Relaxed crystal structures

Mg2RhZn3 (R-3m), relaxed in r2SCAN:
{"group": "R-3m", "cell": {"a": 5.043, "c": 12.78}, "sites": [["Mg", "6c", 0, 0, 0.3688], ["Rh", "3a", 0, 0, 0], ["Zn", "9d", 0.5, 0, 0.5]]}

Mg2RuZn3 (R-3m), relaxed in r2SCAN:
{"group": "R-3m", "cell": {"a": 5.056, "c": 12.786}, "sites": [["Mg", "6c", 0, 0, 0.3653], ["Ru", "3a", 0, 0, 0], ["Zn", "9d", 0.5, 0, 0.5]]}

Mg2IrCu3 (R-3m), relaxed in PBEsol:
{"group": "R-3m", "cell": {"a": 4.816, "c": 12.846}, "sites": [["Mg", "6c", 0, 0, 0.3722], ["Ir", "3a", 0, 0, 0], ["Cu", "9d", 0.5, 0, 0.5]]}

Mg2PdAl3 (R-3m), relaxed in r2SCAN:
{"group": "R-3m", "cell": {"a": 5.32, "c": 12.598}, "sites": [["Mg", "6c", 0, 0, 0.3737], ["Pd", "3a", 0, 0, 0], ["Al", "9d", 0.5, 0, 0.5]]}

Mg2OsCu3 (R-3m), relaxed in r2SCAN:
{"group": "R-3m", "cell": {"a": 4.855, "c": 12.821}, "sites": [["Mg", "6c", 0, 0, 0.3715], ["Os", "3a", 0, 0, 0], ["Cu", "9d", 0.5, 0, 0.5]]}

Mg2PtCu3 (R-3m), relaxed in r2SCAN:
{"group": "R-3m", "cell": {"a": 4.854, "c": 12.926}, "sites": [["Mg", "6c", 0, 0, 0.3736], ["Pt", "3a", 0, 0, 0], ["Cu", "9d", 0.5, 0, 0.5]]}

Mg2PdCu3 (R-3m), relaxed in r2SCAN:
{"group": "R-3m", "cell": {"a": 4.869, "c": 12.888}, "sites": [["Mg", "6c", 0, 0, 0.3755], ["Pd", "3a", 0, 0, 0], ["Cu", "9d", 0.5, 0, 0.5]]}
